Relaxed structures: CdIn4Sb4Se

In CdIn4Sb4Se, a fraction x of the Cd atoms was replaced by Hg. Every composition used one cell of 20 atoms with 2 of these sites, and the atoms and the lattice relaxed.

CdIn4Sb4Se (Cm), relaxed in optPBE-vdW (VASP) (doubtful: the k-mesh, or the interpolation on it, may be too coarse):
{"group": "Cm", "cell": {"a": 8.036, "b": 4.709, "c": 19.076, "beta": 97.6}, "sites": [["Cd", "2a", 0.4996, 0.5, 0.9994], ["In", "2a", 0.1051, 0.5, 0.8125], ["In", "2a", 0.2033, 0, 0.6094], ["In", "2a", 0.302, 0.5, 0.405], ["In", "2a", 0.4019, 0, 0.2005], ["Sb", "2a", 0.0498, 0, 0.1492], ["Sb", "2a", 0.2539, 0, 0.7621], ["Sb", "2a", 0.3516, 0.5, 0.5578], ["Sb", "2a", 0.4499, 0, 0.3533], ["Se", "2a", 0.1508, 0.5, 0.9544]]}

CdHgIn8Sb8Se2 (Cm), relaxed in optPBE-vdW (VASP) (doubtful: the k-mesh, or the interpolation on it, may be too coarse):
{"group": "Cm", "cell": {"a": 37.941, "b": 4.717, "c": 8.052, "beta": 94.53}, "sites": [["Cd", "2a", 0.4971, 0, 0.5], ["Hg", "2a", 0.0038, 0, 0.9951], ["In", "2a", 0.1002, 0.5, 0.2064], ["In", "2a", 0.1004, 0, 0.6918], ["In", "2a", 0.2023, 0.5, 0.9016], ["In", "2a", 0.2027, 0, 0.4012], ["In", "2a", 0.3045, 0.5, 0.6019], ["In", "2a", 0.3048, 0, 0.1015], ["In", "2a", 0.4058, 0, 0.8009], ["In", "2a", 0.4062, 0.5, 0.3016], ["Sb", "2a", 0.0726, 0.5, 0.5264], ["Sb", "2a", 0.0774, 0, 0.0246], ["Sb", "2a", 0.1766, 0.5, 0.2281], ["Sb", "2a", 0.1767, 0, 0.7268], ["Sb", "2a", 0.2787, 0.5, 0.9279], ["Sb", "2a", 0.2789, 0, 0.4274], ["Sb", "2a", 0.3806, 0.5, 0.627], ["Sb", "2a", 0.381, 0, 0.1275], ["Se", "2a", 0.4763, 0, 0.8229], ["Se", "2a", 0.4769, 0.5, 0.3275]]}

CdHgIn8Sb8Se2 (Cm), relaxed in r2SCAN (VASP) (doubtful: the k-mesh, or the interpolation on it, may be too coarse):
{"group": "Cm", "cell": {"a": 37.337, "b": 4.629, "c": 7.943, "beta": 94.38}, "sites": [["Cd", "2a", 0.4975, 0, 0.4999], ["Hg", "2a", 0.004, 0, 0.9951], ["In", "2a", 0.1004, 0.5, 0.2066], ["In", "2a", 0.1004, 0, 0.6935], ["In", "2a", 0.2022, 0.5, 0.9008], ["In", "2a", 0.2027, 0, 0.4008], ["In", "2a", 0.3044, 0.5, 0.6019], ["In", "2a", 0.3046, 0, 0.1014], ["In", "2a", 0.4058, 0, 0.8021], ["In", "2a", 0.406, 0.5, 0.3023], ["Sb", "2a", 0.073, 0.5, 0.5264], ["Sb", "2a", 0.0773, 0, 0.025], ["Sb", "2a", 0.1768, 0, 0.7256], ["Sb", "2a", 0.1768, 0.5, 0.2269], ["Sb", "2a", 0.2786, 0.5, 0.9272], ["Sb", "2a", 0.2789, 0, 0.4268], ["Sb", "2a", 0.3807, 0.5, 0.6276], ["Sb", "2a", 0.3809, 0, 0.1278], ["Se", "2a", 0.4762, 0, 0.8234], ["Se", "2a", 0.4766, 0.5, 0.3266]]}

HgIn4Sb4Se (Cm), relaxed in optPBE-vdW (VASP) (doubtful: the k-mesh, or the interpolation on it, may be too coarse):
{"group": "Cm", "cell": {"a": 8.061, "b": 4.726, "c": 19.076, "beta": 97.56}, "sites": [["Hg", "2a", 0.0005, 0, 0.002], ["In", "2a", 0.1052, 0.5, 0.8117], ["In", "2a", 0.2035, 0, 0.6092], ["In", "2a", 0.3016, 0.5, 0.4051], ["In", "2a", 0.4012, 0, 0.2006], ["Sb", "2a", 0.05, 0, 0.1504], ["Sb", "2a", 0.2539, 0, 0.7614], ["Sb", "2a", 0.3517, 0.5, 0.5575], ["Sb", "2a", 0.4498, 0, 0.3534], ["Se", "2a", 0.1507, 0.5, 0.9524]]}

HgIn4Sb4Se (Cm), relaxed in r2SCAN (VASP) (doubtful: the k-mesh, or the interpolation on it, may be too coarse):
{"group": "Cm", "cell": {"a": 7.95, "b": 4.637, "c": 18.774, "beta": 97.75}, "sites": [["Hg", "2a", 0.4989, 0.5, 0.0027], ["In", "2a", 0.1041, 0.5, 0.8115], ["In", "2a", 0.2033, 0, 0.6089], ["In", "2a", 0.3023, 0.5, 0.4049], ["In", "2a", 0.4017, 0, 0.2007], ["Sb", "2a", 0.0509, 0, 0.1505], ["Sb", "2a", 0.2534, 0, 0.7614], ["Sb", "2a", 0.3522, 0.5, 0.5574], ["Sb", "2a", 0.4512, 0, 0.3535], ["Se", "2a", 0.1498, 0.5, 0.9521]]}
